Relaxed structures from a DFT study of C at the coincidence interface of Mo(110) with N-terminated wurtzite AlN(000-1)

They can include metastable forms and reference structures, such as a clean host or a free molecule. Learned potentials proposed many of the starting structures, and made any amorphous part.

A slab (Al40Mo72N40, net moment 6.3 μB), relaxed in r2SCAN with the first 32 atoms held:
152
Lattice="-2.7286 7.7175 0 -10.9142 0 0 0 0 34.56" pbc="T T F"
N -8.164 2.907 13.831
N -2.707 2.907 13.831
N -10.884 4.419 13.782
N -5.427 4.419 13.782
N -8.126 5.993 13.817
N -2.669 5.993 13.817
N -10.852 7.528 13.809
N -5.396 7.528 13.809
N -10.875 1.337 13.861
N -5.418 1.337 13.861
Al -9.093 4.477 14.441
Al -3.636 4.477 14.441
Al -11.752 5.965 14.443
Al -6.295 5.965 14.443
Al -9.059 1.349 14.467
Al -3.602 1.349 14.467
Al -11.819 2.879 14.457
Al -6.362 2.879 14.457
Al -9.062 7.506 14.5
Al -3.604 7.506 14.5
Mo -10.664 1.088 16.959
Mo -5.207 1.088 16.959
Mo -9.786 6.134 17.048
Mo -4.329 6.134 17.048
Mo -7.94 1.014 17.072
Mo -2.483 1.014 17.072
Mo -8.805 3.602 17.067
Mo -3.348 3.602 17.067
Mo -11.526 3.683 17.09
Mo -6.069 3.683 17.09
Mo -12.526 6.201 17.091
Mo -7.07 6.201 17.091
N -9.076 1.351 6.499
N -3.619 1.351 6.499
N -11.803 5.983 6.507
N -6.346 5.983 6.507
N -11.804 2.897 6.627
N -6.346 2.898 6.626
N -9.075 4.436 6.627
N -3.618 4.436 6.627
N -9.08 7.526 6.619
N -3.623 7.526 6.619
Al -10.944 7.527 6.901
Al -5.487 7.527 6.901
Al -10.814 1.352 6.952
Al -5.356 1.352 6.952
Al -8.184 2.832 6.961
Al -2.727 2.832 6.961
Al -10.912 4.5 6.963
Al -5.455 4.5 6.963
Al -8.086 5.982 6.951
Al -2.629 5.982 6.952
N -10.884 1.35 8.896
N -5.427 1.35 8.896
N -8.135 2.91 8.904
N -2.678 2.91 8.903
N -10.864 4.42 8.907
N -5.407 4.42 8.907
N -8.158 5.985 8.895
N -2.701 5.985 8.896
N -10.861 7.529 8.892
N -5.404 7.529 8.892
Al -9.064 1.349 9.401
Al -3.607 1.349 9.402
Al -11.796 2.887 9.447
Al -6.338 2.887 9.447
Al -9.064 4.442 9.444
Al -3.607 4.442 9.444
Al -11.791 5.988 9.392
Al -6.333 5.988 9.392
Al -9.076 7.527 9.435
Al -3.619 7.527 9.435
N -9.079 1.355 11.349
N -3.622 1.355 11.349
N -11.8 5.984 11.332
N -6.343 5.984 11.332
N -11.808 2.882 11.367
N -6.351 2.881 11.367
N -9.072 4.445 11.358
N -3.615 4.445 11.359
N -9.066 7.528 11.354
N -3.609 7.528 11.354
Al -10.877 1.343 11.911
Al -5.42 1.343 11.911
Al -8.161 2.898 11.904
Al -2.704 2.898 11.904
Al -10.886 4.436 11.88
Al -5.429 4.436 11.88
Al -8.141 5.989 11.895
Al -2.684 5.989 11.895
Al -10.872 7.527 11.887
Al -5.415 7.527 11.887
Mo -9.752 2.329 19.231
Mo -7.005 2.326 19.226
Mo -4.294 2.329 19.231
Mo -1.548 2.326 19.226
Mo -7.939 4.907 19.246
Mo -2.482 4.907 19.246
Mo -11.582 7.489 19.214
Mo -8.84 7.492 19.232
Mo -6.125 7.488 19.214
Mo -3.383 7.492 19.231
Mo -10.651 4.918 19.254
Mo -5.194 4.918 19.253
Mo -10.658 1.05 21.461
Mo -5.201 1.05 21.461
Mo -7.93 1.052 21.461
Mo -2.473 1.052 21.461
Mo -11.569 3.624 21.466
Mo -8.837 3.618 21.464
Mo -6.112 3.624 21.466
Mo -3.38 3.618 21.464
Mo -12.481 6.197 21.467
Mo -9.754 6.201 21.463
Mo -7.024 6.197 21.467
Mo -4.296 6.201 21.463
Mo -9.748 2.339 23.698
Mo -7.021 2.336 23.695
Mo -4.291 2.339 23.698
Mo -1.564 2.336 23.695
Mo -10.659 4.907 23.699
Mo -7.932 4.913 23.697
Mo -5.202 4.907 23.699
Mo -2.475 4.913 23.697
Mo -11.569 7.484 23.696
Mo -8.842 7.484 23.696
Mo -6.112 7.484 23.696
Mo -3.385 7.484 23.696
Mo -10.66 1.052 25.938
Mo -7.931 1.051 25.939
Mo -5.203 1.052 25.938
Mo -2.474 1.051 25.939
Mo -11.569 3.626 25.938
Mo -8.84 3.622 25.938
Mo -6.112 3.626 25.938
Mo -3.383 3.622 25.938
Mo -12.479 6.196 25.937
Mo -9.75 6.197 25.939
Mo -7.022 6.196 25.937
Mo -4.293 6.197 25.939
Mo -9.751 2.34 28.063
Mo -7.021 2.338 28.063
Mo -4.293 2.34 28.063
Mo -1.564 2.338 28.063
Mo -10.659 4.909 28.063
Mo -7.931 4.911 28.064
Mo -5.202 4.909 28.063
Mo -2.474 4.911 28.064
Mo -11.57 7.483 28.063
Mo -8.84 7.481 28.063
Mo -6.113 7.483 28.063
Mo -3.383 7.481 28.063

A slab (Al40CMo72N40, net moment 2.2 μB), relaxed in r2SCAN with the first 32 atoms held:
153
Lattice="-2.7286 7.7175 0 -10.9142 0 0 0 0 34.56" pbc="T T F"
N -8.164 2.907 13.831
N -2.707 2.907 13.831
N -10.884 4.419 13.782
N -5.427 4.419 13.782
N -8.126 5.993 13.817
N -2.669 5.993 13.817
N -10.852 7.528 13.809
N -5.396 7.528 13.809
N -10.875 1.337 13.861
N -5.418 1.337 13.861
Al -9.093 4.477 14.441
Al -3.636 4.477 14.441
Al -11.752 5.965 14.443
Al -6.295 5.965 14.443
Al -9.059 1.349 14.467
Al -3.602 1.349 14.467
Al -11.819 2.879 14.457
Al -6.362 2.879 14.457
Al -9.062 7.506 14.5
Al -3.604 7.506 14.5
Mo -10.664 1.088 16.959
Mo -5.207 1.088 16.959
Mo -9.786 6.134 17.048
Mo -4.329 6.134 17.048
Mo -7.94 1.014 17.072
Mo -2.483 1.014 17.072
Mo -8.805 3.602 17.067
Mo -3.348 3.602 17.067
Mo -11.526 3.683 17.09
Mo -6.069 3.683 17.09
Mo -12.526 6.201 17.091
Mo -7.07 6.201 17.091
C -9.978 6.032 6.286
N -9.288 4.835 6.416
N -11.372 6.031 6.425
N -9.277 7.244 6.436
N -9.137 1.504 6.506
N -11.877 2.856 6.512
N -6.38 2.868 6.488
N -6.273 5.945 6.507
N -3.546 7.501 6.519
N -3.681 1.254 6.6
N -3.571 4.412 6.599
Al -5.532 1.335 6.889
Al -10.911 1.371 6.88
Al -8.139 2.928 6.894
Al -5.452 4.391 6.903
Al -2.67 6.007 6.921
Al -5.333 7.428 6.91
Al -2.68 2.818 6.976
Al -8.287 0.062 7.058
Al -10.986 4.264 7.058
Al -7.937 6.011 7.056
N -5.441 1.298 8.823
N -2.624 5.952 8.837
N -10.877 1.358 8.912
N -2.727 2.865 8.909
N -8.165 2.971 8.852
N -10.881 4.433 8.937
N -5.38 4.424 8.891
N -8.133 5.994 8.927
N -5.402 7.53 8.89
N -10.888 7.571 8.931
Al -3.634 1.318 9.429
Al -9.095 1.418 9.424
Al -11.821 2.862 9.432
Al -6.342 2.891 9.356
Al -3.596 4.429 9.427
Al -6.301 5.974 9.412
Al -3.586 7.525 9.372
Al -9.07 4.463 9.467
Al -11.775 5.996 9.461
Al -9.078 7.52 9.46
N -6.351 2.875 11.322
N -3.606 4.447 11.347
N -6.334 5.979 11.342
N -3.604 7.514 11.325
N -3.634 1.344 11.359
N -9.076 1.375 11.362
N -11.821 2.881 11.365
N -9.074 4.453 11.37
N -11.797 5.993 11.36
N -9.071 7.53 11.36
Al -10.884 1.34 11.893
Al -5.429 1.348 11.916
Al -8.151 2.908 11.905
Al -2.71 2.895 11.902
Al -10.891 4.429 11.887
Al -5.425 4.425 11.866
Al -8.135 5.993 11.901
Al -2.688 5.989 11.904
Al -10.876 7.544 11.899
Al -5.405 7.521 11.884
Mo -9.751 2.329 19.231
Mo -7.005 2.326 19.226
Mo -4.294 2.329 19.231
Mo -1.548 2.326 19.226
Mo -7.94 4.907 19.246
Mo -2.482 4.907 19.246
Mo -11.582 7.488 19.214
Mo -8.84 7.492 19.232
Mo -6.125 7.489 19.214
Mo -3.383 7.492 19.232
Mo -10.651 4.918 19.254
Mo -5.194 4.918 19.253
Mo -10.658 1.05 21.461
Mo -5.201 1.05 21.461
Mo -7.93 1.052 21.461
Mo -2.473 1.052 21.461
Mo -11.569 3.624 21.466
Mo -8.837 3.618 21.464
Mo -6.112 3.624 21.466
Mo -3.38 3.618 21.464
Mo -12.481 6.197 21.467
Mo -9.754 6.201 21.463
Mo -7.024 6.197 21.467
Mo -4.297 6.201 21.463
Mo -9.748 2.339 23.698
Mo -7.021 2.336 23.695
Mo -4.291 2.339 23.698
Mo -1.564 2.336 23.695
Mo -10.659 4.907 23.699
Mo -7.932 4.913 23.697
Mo -5.202 4.907 23.699
Mo -2.475 4.913 23.697
Mo -11.569 7.484 23.696
Mo -8.842 7.483 23.696
Mo -6.112 7.484 23.696
Mo -3.385 7.483 23.696
Mo -10.66 1.052 25.938
Mo -7.931 1.051 25.939
Mo -5.203 1.052 25.938
Mo -2.474 1.051 25.939
Mo -11.569 3.626 25.938
Mo -8.84 3.622 25.938
Mo -6.112 3.626 25.938
Mo -3.383 3.622 25.938
Mo -12.479 6.196 25.937
Mo -9.75 6.197 25.939
Mo -7.022 6.196 25.937
Mo -4.293 6.197 25.939
Mo -9.751 2.34 28.063
Mo -7.021 2.338 28.063
Mo -4.293 2.34 28.063
Mo -1.564 2.338 28.063
Mo -10.659 4.909 28.063
Mo -7.931 4.911 28.064
Mo -5.202 4.909 28.063
Mo -2.474 4.911 28.064
Mo -11.57 7.483 28.063
Mo -8.84 7.481 28.063
Mo -6.113 7.483 28.063
Mo -3.383 7.481 28.063

A slab (Al40CMo72N40, net moment 6.3 μB), relaxed in r2SCAN with the first 32 atoms held:
153
Lattice="-2.7286 7.7175 0 -10.9142 0 0 0 0 34.56" pbc="T T F"
N -8.164 2.907 13.831
N -2.707 2.907 13.831
N -10.884 4.419 13.782
N -5.427 4.419 13.782
N -8.126 5.993 13.817
N -2.669 5.993 13.817
N -10.852 7.528 13.809
N -5.396 7.528 13.809
N -10.875 1.337 13.861
N -5.418 1.337 13.861
Al -9.093 4.477 14.441
Al -3.636 4.477 14.441
Al -11.752 5.965 14.443
Al -6.295 5.965 14.443
Al -9.059 1.349 14.467
Al -3.602 1.349 14.467
Al -11.819 2.879 14.457
Al -6.362 2.879 14.457
Al -9.062 7.506 14.5
Al -3.604 7.506 14.5
Mo -10.664 1.088 16.959
Mo -5.207 1.088 16.959
Mo -9.786 6.134 17.048
Mo -4.329 6.134 17.048
Mo -7.94 1.014 17.072
Mo -2.483 1.014 17.072
Mo -8.805 3.602 17.067
Mo -3.348 3.602 17.067
Mo -11.526 3.683 17.09
Mo -6.069 3.683 17.09
Mo -12.526 6.201 17.091
Mo -7.07 6.201 17.091
N -11.808 2.896 6.503
N -6.351 2.896 6.503
N -9.079 7.529 6.501
N -3.622 7.529 6.5
N -9.083 1.353 6.619
N -3.626 1.353 6.619
N -9.078 4.442 6.627
N -3.621 4.442 6.627
N -11.805 5.981 6.627
N -6.347 5.981 6.627
Al -10.947 1.353 6.898
Al -5.49 1.353 6.898
Al -8.089 2.896 6.956
Al -2.631 2.896 6.956
Al -10.915 4.376 6.963
Al -5.458 4.376 6.963
Al -8.186 6.047 6.956
Al -2.729 6.047 6.955
Al -10.816 7.528 6.954
Al -5.359 7.528 6.954
N -10.86 1.353 8.888
N -5.403 1.353 8.888
N -8.159 2.893 8.902
N -2.702 2.893 8.902
N -10.864 4.452 8.907
N -5.407 4.452 8.907
N -8.134 5.968 8.897
N -2.677 5.968 8.897
N -10.886 7.531 8.899
N -5.429 7.531 8.899
Al -9.081 1.353 9.442
Al -3.624 1.353 9.442
Al -11.793 2.887 9.399
Al -6.336 2.887 9.399
Al -9.064 4.439 9.443
Al -3.607 4.439 9.443
Al -11.794 5.987 9.441
Al -6.337 5.987 9.441
Al -9.06 7.531 9.393
Al -3.603 7.531 9.393
N -11.809 2.884 11.345
N -6.352 2.884 11.345
N -9.069 7.527 11.333
N -3.612 7.527 11.333
N -9.077 1.354 11.369
N -3.62 1.354 11.368
N -9.072 4.445 11.358
N -3.615 4.445 11.358
N -11.799 5.987 11.354
N -6.342 5.987 11.354
Al -10.883 1.344 11.901
Al -5.426 1.344 11.902
Al -8.156 2.901 11.903
Al -2.699 2.901 11.903
Al -10.887 4.431 11.88
Al -5.429 4.431 11.881
Al -8.147 5.992 11.896
Al -2.69 5.992 11.896
Al -10.867 7.529 11.894
Al -5.41 7.529 11.895
Mo -9.753 2.329 19.23
Mo -7.006 2.325 19.225
Mo -4.294 2.328 19.232
Mo -1.547 2.326 19.226
Mo -7.941 4.907 19.248
Mo -2.481 4.905 19.247
Mo -11.584 7.489 19.214
Mo -8.841 7.493 19.232
Mo -6.125 7.489 19.213
Mo -3.383 7.492 19.231
Mo -10.653 4.92 19.254
Mo -5.193 4.919 19.255
Mo -10.659 1.05 21.47
Mo -5.202 1.049 21.461
Mo -2.47 1.048 21.463
Mo -7.934 1.055 21.463
Mo -11.567 3.621 21.471
Mo -8.84 3.622 21.463
Mo -6.11 3.622 21.466
Mo -3.374 3.614 21.466
Mo -12.483 6.2 21.471
Mo -9.761 6.205 21.465
Mo -7.027 6.199 21.466
Mo -4.295 6.196 21.462
Mo -9.754 2.334 23.707
Mo -7.027 2.332 23.689
Mo -4.285 2.332 23.695
Mo -1.558 2.333 23.713
Mo -10.668 4.915 23.703
Mo -7.933 4.921 23.678
Mo -5.202 4.899 23.68
Mo -2.467 4.905 23.701
Mo -11.577 7.486 23.714
Mo -8.85 7.49 23.693
Mo -6.108 7.487 23.691
Mo -3.381 7.488 23.706
Mo -5.204 1.051 25.924
Mo -6.108 3.615 25.922
Mo -3.367 3.597 25.946
Mo -8.821 3.668 25.898
Mo -9.767 6.221 25.946
Mo -7.027 6.206 25.922
Mo -4.313 6.151 25.899
Mo -2.461 1.032 25.952
Mo -10.661 1.051 25.967
Mo -7.945 1.069 25.952
Mo -11.548 3.627 25.958
Mo -12.503 6.194 25.957
Mo -6.934 2.34 28.064
Mo -4.279 2.325 28.091
Mo -1.506 2.272 28.071
Mo -9.541 2.649 28.115
Mo -5.237 4.825 28.081
Mo -2.45 4.808 28.093
Mo -10.686 5.011 28.091
Mo -7.898 4.994 28.082
Mo -3.596 7.17 28.116
Mo -11.631 7.547 28.071
Mo -8.857 7.495 28.091
Mo -6.202 7.478 28.064
C -10.661 1.05 28.493

A slab (Al40CMo71N40, net moment 6.3 μB), relaxed in r2SCAN with the first 32 atoms held:
152
Lattice="-2.7286 7.7175 0 -10.9142 0 0 0 0 34.56" pbc="T T F"
N -8.164 2.907 13.831
N -2.707 2.907 13.831
N -10.884 4.419 13.782
N -5.427 4.419 13.782
N -8.126 5.993 13.817
N -2.669 5.993 13.817
N -10.852 7.528 13.809
N -5.396 7.528 13.809
N -10.875 1.337 13.861
N -5.418 1.337 13.861
Al -9.093 4.477 14.441
Al -3.636 4.477 14.441
Al -11.752 5.965 14.443
Al -6.295 5.965 14.443
Al -9.059 1.349 14.467
Al -3.602 1.349 14.467
Al -11.819 2.879 14.457
Al -6.362 2.879 14.457
Al -9.062 7.506 14.5
Al -3.604 7.506 14.5
Mo -10.664 1.088 16.959
Mo -5.207 1.088 16.959
Mo -9.786 6.134 17.048
Mo -4.329 6.134 17.048
Mo -7.94 1.014 17.072
Mo -2.483 1.014 17.072
Mo -8.805 3.602 17.067
Mo -3.348 3.602 17.067
Mo -11.526 3.683 17.09
Mo -6.069 3.683 17.09
Mo -12.526 6.201 17.091
Mo -7.07 6.201 17.091
N -11.808 2.896 6.502
N -6.351 2.896 6.503
N -9.079 7.529 6.501
N -3.622 7.528 6.499
N -9.083 1.353 6.619
N -3.626 1.353 6.62
N -9.078 4.442 6.627
N -3.62 4.442 6.626
N -11.804 5.981 6.627
N -6.347 5.981 6.627
Al -10.947 1.353 6.898
Al -5.489 1.353 6.899
Al -8.089 2.896 6.956
Al -2.631 2.896 6.955
Al -10.915 4.377 6.963
Al -5.457 4.377 6.963
Al -8.185 6.046 6.955
Al -2.728 6.047 6.955
Al -10.817 7.528 6.954
Al -5.359 7.528 6.954
N -10.86 1.353 8.888
N -5.403 1.353 8.888
N -8.158 2.894 8.902
N -2.701 2.894 8.901
N -10.865 4.452 8.907
N -5.408 4.452 8.907
N -8.134 5.968 8.897
N -2.677 5.968 8.897
N -10.885 7.531 8.9
N -5.428 7.531 8.9
Al -9.081 1.353 9.442
Al -3.623 1.353 9.442
Al -11.793 2.887 9.399
Al -6.336 2.887 9.4
Al -9.064 4.439 9.444
Al -3.607 4.439 9.443
Al -11.794 5.987 9.441
Al -6.337 5.987 9.441
Al -9.06 7.531 9.394
Al -3.603 7.532 9.393
N -11.809 2.884 11.345
N -6.352 2.884 11.345
N -9.069 7.527 11.333
N -3.612 7.527 11.333
N -9.077 1.354 11.369
N -3.62 1.354 11.369
N -9.072 4.445 11.358
N -3.615 4.445 11.358
N -11.799 5.987 11.354
N -6.342 5.987 11.354
Al -10.883 1.344 11.902
Al -5.426 1.344 11.902
Al -8.156 2.901 11.903
Al -2.699 2.901 11.903
Al -10.887 4.43 11.881
Al -5.429 4.43 11.88
Al -8.147 5.993 11.896
Al -2.69 5.993 11.896
Al -10.867 7.529 11.894
Al -5.41 7.529 11.895
Mo -9.754 2.329 19.231
Mo -7.003 2.327 19.224
Mo -4.293 2.329 19.234
Mo -1.548 2.326 19.227
Mo -7.939 4.907 19.246
Mo -2.481 4.907 19.248
Mo -11.584 7.491 19.217
Mo -8.84 7.493 19.232
Mo -6.125 7.489 19.214
Mo -3.385 7.492 19.234
Mo -10.652 4.919 19.255
Mo -5.191 4.92 19.254
Mo -7.932 1.047 21.46
Mo -5.196 1.047 21.463
Mo -10.661 1.051 21.468
Mo -2.474 1.055 21.467
Mo -11.572 3.625 21.474
Mo -8.838 3.617 21.459
Mo -6.109 3.622 21.464
Mo -3.375 3.616 21.468
Mo -12.482 6.197 21.465
Mo -9.758 6.202 21.453
Mo -7.024 6.202 21.469
Mo -4.294 6.203 21.467
Mo -9.748 2.335 23.69
Mo -7.024 2.325 23.673
Mo -4.291 2.34 23.719
Mo -1.57 2.335 23.714
Mo -10.665 4.909 23.692
Mo -7.953 4.934 23.673
Mo -5.183 4.913 23.68
Mo -2.473 4.903 23.711
Mo -11.564 7.474 23.689
Mo -8.838 7.495 23.706
Mo -6.11 7.491 23.71
Mo -3.376 7.482 23.705
Mo -6.21 3.692 25.78
Mo -10.649 1.03 25.927
Mo -11.555 3.61 25.949
Mo -8.861 3.614 25.924
Mo -12.472 6.171 25.948
Mo -9.727 6.212 25.946
Mo -7.004 6.216 25.936
Mo -4.284 6.169 25.935
Mo -2.452 1.033 25.967
Mo -7.923 1.06 25.952
Mo -5.157 1.102 26.02
Mo -3.428 3.561 26.048
C -4.99 2.834 27.372
Mo -6.897 2.342 28.017
Mo -7.935 4.854 28.033
Mo -5.169 4.857 28.028
Mo -6.079 7.367 28.038
Mo -9.772 2.341 28.079
Mo -1.429 2.335 28.05
Mo -10.614 4.924 28.076
Mo -2.381 4.97 28.055
Mo -8.846 7.394 28.057
Mo -11.572 7.507 28.062
Mo -3.383 7.481 28.081

A slab (Al40CMo72N40, net moment 4.3 μB), relaxed in r2SCAN with the first 32 atoms held:
153
Lattice="-2.7286 7.7175 0 -10.9142 0 0 0 0 34.56" pbc="T T F"
N -8.164 2.907 13.831
N -2.707 2.907 13.831
N -10.884 4.419 13.782
N -5.427 4.419 13.782
N -8.126 5.993 13.817
N -2.669 5.993 13.817
N -10.852 7.528 13.809
N -5.396 7.528 13.809
N -10.875 1.337 13.861
N -5.418 1.337 13.861
Al -9.093 4.477 14.441
Al -3.636 4.477 14.441
Al -11.752 5.965 14.443
Al -6.295 5.965 14.443
Al -9.059 1.349 14.467
Al -3.602 1.349 14.467
Al -11.819 2.879 14.457
Al -6.362 2.879 14.457
Al -9.062 7.506 14.5
Al -3.604 7.506 14.5
Mo -10.664 1.088 16.959
Mo -5.207 1.088 16.959
Mo -9.786 6.134 17.048
Mo -4.329 6.134 17.048
Mo -7.94 1.014 17.072
Mo -2.483 1.014 17.072
Mo -8.805 3.602 17.067
Mo -3.348 3.602 17.067
Mo -11.526 3.683 17.09
Mo -6.069 3.683 17.09
Mo -12.526 6.201 17.091
Mo -7.07 6.201 17.091
C -9.153 1.401 5.023
N -9.053 1.321 6.214
N -11.816 2.909 6.504
N -6.339 2.886 6.51
N -9.064 7.532 6.499
N -3.633 7.513 6.486
N -3.618 1.351 6.633
N -9.094 4.443 6.557
N -3.623 4.442 6.633
N -11.815 5.982 6.63
N -6.359 5.965 6.638
Al -5.481 1.348 6.918
Al -10.867 4.374 6.934
Al -8.218 5.998 6.923
Al -11.1 1.351 6.954
Al -2.636 2.905 6.964
Al -8.043 3.067 6.977
Al -5.451 4.37 6.973
Al -2.737 6.043 6.962
Al -10.749 7.43 7
Al -5.372 7.51 6.958
N -10.846 1.353 8.857
N -5.399 1.352 8.9
N -8.158 2.864 8.874
N -2.703 2.893 8.91
N -10.883 4.458 8.912
N -5.41 4.45 8.916
N -8.126 5.977 8.902
N -2.682 5.969 8.902
N -10.895 7.544 8.878
N -5.424 7.532 8.905
Al -3.622 1.351 9.448
Al -11.793 2.899 9.398
Al -6.336 2.879 9.403
Al -9.069 4.44 9.393
Al -11.8 5.983 9.444
Al -6.341 5.99 9.445
Al -9.049 7.529 9.396
Al -3.604 7.528 9.402
Al -9.077 1.356 9.462
Al -3.61 4.438 9.451
N -11.807 2.879 11.343
N -6.355 2.884 11.347
N -9.071 4.44 11.337
N -9.075 7.527 11.333
N -3.609 7.531 11.333
N -9.08 1.353 11.37
N -3.62 1.354 11.374
N -3.614 4.446 11.363
N -11.799 5.992 11.355
N -6.34 5.987 11.359
Al -10.885 1.345 11.913
Al -5.428 1.343 11.902
Al -8.158 2.906 11.903
Al -2.698 2.9 11.904
Al -10.881 4.431 11.871
Al -5.43 4.43 11.881
Al -8.149 5.987 11.886
Al -2.689 5.993 11.899
Al -10.867 7.528 11.902
Al -5.41 7.529 11.897
Mo -9.752 2.329 19.231
Mo -7.005 2.326 19.226
Mo -4.295 2.329 19.231
Mo -1.548 2.326 19.226
Mo -7.939 4.907 19.246
Mo -2.482 4.907 19.246
Mo -11.582 7.488 19.214
Mo -8.84 7.492 19.232
Mo -6.125 7.488 19.214
Mo -3.383 7.492 19.231
Mo -10.651 4.918 19.254
Mo -5.194 4.918 19.253
Mo -10.658 1.049 21.461
Mo -5.201 1.05 21.461
Mo -7.93 1.052 21.461
Mo -2.473 1.052 21.461
Mo -11.569 3.624 21.466
Mo -8.837 3.618 21.464
Mo -6.112 3.624 21.466
Mo -3.38 3.618 21.464
Mo -12.481 6.197 21.467
Mo -9.754 6.201 21.463
Mo -7.024 6.197 21.467
Mo -4.297 6.201 21.463
Mo -9.748 2.339 23.698
Mo -7.021 2.336 23.695
Mo -4.291 2.339 23.698
Mo -1.564 2.336 23.695
Mo -10.659 4.907 23.699
Mo -7.932 4.913 23.697
Mo -5.202 4.907 23.699
Mo -2.475 4.913 23.697
Mo -11.569 7.484 23.696
Mo -8.842 7.483 23.696
Mo -6.112 7.484 23.696
Mo -3.385 7.483 23.696
Mo -10.66 1.052 25.938
Mo -7.931 1.051 25.939
Mo -5.203 1.052 25.938
Mo -2.474 1.051 25.939
Mo -11.569 3.626 25.938
Mo -8.84 3.622 25.938
Mo -6.112 3.626 25.938
Mo -3.383 3.622 25.938
Mo -12.479 6.196 25.937
Mo -9.75 6.197 25.939
Mo -7.022 6.196 25.937
Mo -4.293 6.197 25.939
Mo -9.751 2.34 28.063
Mo -7.021 2.338 28.063
Mo -4.293 2.34 28.063
Mo -1.564 2.338 28.063
Mo -10.659 4.909 28.063
Mo -7.931 4.911 28.064
Mo -5.202 4.909 28.063
Mo -2.474 4.911 28.064
Mo -11.57 7.483 28.063
Mo -8.84 7.481 28.063
Mo -6.113 7.483 28.063
Mo -3.383 7.481 28.063

A slab (Al40CMo72N40, net moment 4.3 μB), relaxed in r2SCAN with the first 32 atoms held:
153
Lattice="-2.7286 7.7175 0 -10.9142 0 0 0 0 34.56" pbc="T T F"
N -8.164 2.907 13.831
N -2.707 2.907 13.831
N -10.884 4.419 13.782
N -5.427 4.419 13.782
N -8.126 5.993 13.817
N -2.669 5.993 13.817
N -10.852 7.528 13.809
N -5.396 7.528 13.809
N -10.875 1.337 13.861
N -5.418 1.337 13.861
Al -9.093 4.477 14.441
Al -3.636 4.477 14.441
Al -11.752 5.965 14.443
Al -6.295 5.965 14.443
Al -9.059 1.349 14.467
Al -3.602 1.349 14.467
Al -11.819 2.879 14.457
Al -6.362 2.879 14.457
Al -9.062 7.506 14.5
Al -3.604 7.506 14.5
Mo -10.664 1.088 16.959
Mo -5.207 1.088 16.959
Mo -9.786 6.134 17.048
Mo -4.329 6.134 17.048
Mo -7.94 1.014 17.072
Mo -2.483 1.014 17.072
Mo -8.805 3.602 17.067
Mo -3.348 3.602 17.067
Mo -11.526 3.683 17.09
Mo -6.069 3.683 17.09
Mo -12.526 6.201 17.091
Mo -7.07 6.201 17.091
C -9.149 4.484 5.026
N -9.052 4.407 6.217
N -11.818 2.881 6.489
N -6.334 2.901 6.502
N -11.811 5.994 6.508
N -6.335 5.972 6.515
N -9.091 7.531 6.55
N -3.629 1.334 6.632
N -9.086 1.351 6.625
N -3.616 4.437 6.637
N -3.619 7.53 6.628
Al -5.486 1.368 6.923
Al -5.481 4.433 6.924
Al -10.864 7.463 6.929
Al -10.919 1.411 6.963
Al -8.019 2.796 7.001
Al -2.643 2.877 6.96
Al -11.099 4.436 6.96
Al -2.634 5.992 6.96
Al -8.04 6.155 6.973
Al -5.448 7.46 6.969
N -10.865 1.338 8.903
N -5.396 1.346 8.902
N -8.167 2.91 8.88
N -2.696 2.898 8.907
N -10.848 4.436 8.866
N -5.401 4.435 8.909
N -8.158 5.953 8.868
N -2.703 5.981 8.903
N -5.407 7.544 8.911
N -10.879 7.552 8.905
Al -11.793 2.89 9.407
Al -6.325 2.891 9.401
Al -3.618 4.439 9.444
Al -11.79 5.994 9.39
Al -6.334 5.974 9.395
Al -9.068 7.527 9.393
Al -3.608 7.525 9.45
Al -9.073 1.352 9.451
Al -3.614 1.358 9.452
Al -9.073 4.444 9.458
N -11.806 2.885 11.345
N -6.357 2.882 11.346
N -11.798 5.983 11.329
N -6.345 5.987 11.333
N -9.066 7.523 11.334
N -9.078 1.359 11.37
N -3.619 1.355 11.375
N -9.073 4.444 11.359
N -3.613 4.445 11.363
N -3.609 7.529 11.36
Al -10.881 1.348 11.914
Al -5.428 1.342 11.901
Al -8.156 2.901 11.911
Al -2.699 2.902 11.905
Al -10.889 4.435 11.882
Al -5.432 4.433 11.872
Al -8.143 5.994 11.895
Al -2.683 5.988 11.896
Al -10.867 7.525 11.885
Al -5.416 7.525 11.896
Mo -9.752 2.329 19.231
Mo -7.005 2.326 19.226
Mo -4.294 2.329 19.231
Mo -1.548 2.326 19.226
Mo -7.94 4.907 19.246
Mo -2.482 4.907 19.246
Mo -11.582 7.489 19.214
Mo -8.84 7.492 19.232
Mo -6.125 7.489 19.214
Mo -3.383 7.492 19.232
Mo -10.651 4.918 19.254
Mo -5.194 4.918 19.253
Mo -10.658 1.05 21.461
Mo -5.201 1.05 21.461
Mo -7.931 1.052 21.461
Mo -2.473 1.052 21.461
Mo -11.569 3.624 21.466
Mo -8.837 3.618 21.464
Mo -6.112 3.624 21.466
Mo -3.38 3.618 21.464
Mo -12.481 6.197 21.467
Mo -9.754 6.201 21.463
Mo -7.024 6.197 21.467
Mo -4.297 6.201 21.463
Mo -9.748 2.339 23.698
Mo -7.021 2.336 23.695
Mo -4.291 2.339 23.698
Mo -1.564 2.336 23.695
Mo -10.659 4.907 23.699
Mo -7.932 4.913 23.697
Mo -5.202 4.908 23.699
Mo -2.475 4.913 23.697
Mo -11.569 7.484 23.696
Mo -8.842 7.484 23.696
Mo -6.112 7.484 23.696
Mo -3.385 7.484 23.696
Mo -10.66 1.052 25.938
Mo -7.931 1.051 25.939
Mo -5.203 1.052 25.938
Mo -2.474 1.051 25.939
Mo -11.569 3.626 25.938
Mo -8.84 3.622 25.938
Mo -6.112 3.626 25.938
Mo -3.383 3.622 25.938
Mo -12.479 6.196 25.937
Mo -9.75 6.197 25.939
Mo -7.022 6.196 25.937
Mo -4.293 6.197 25.939
Mo -9.751 2.34 28.063
Mo -7.021 2.338 28.063
Mo -4.293 2.34 28.063
Mo -1.564 2.338 28.063
Mo -10.659 4.909 28.063
Mo -7.931 4.911 28.064
Mo -5.202 4.909 28.063
Mo -2.474 4.911 28.064
Mo -11.57 7.483 28.063
Mo -8.84 7.481 28.063
Mo -6.113 7.483 28.063
Mo -3.383 7.481 28.063
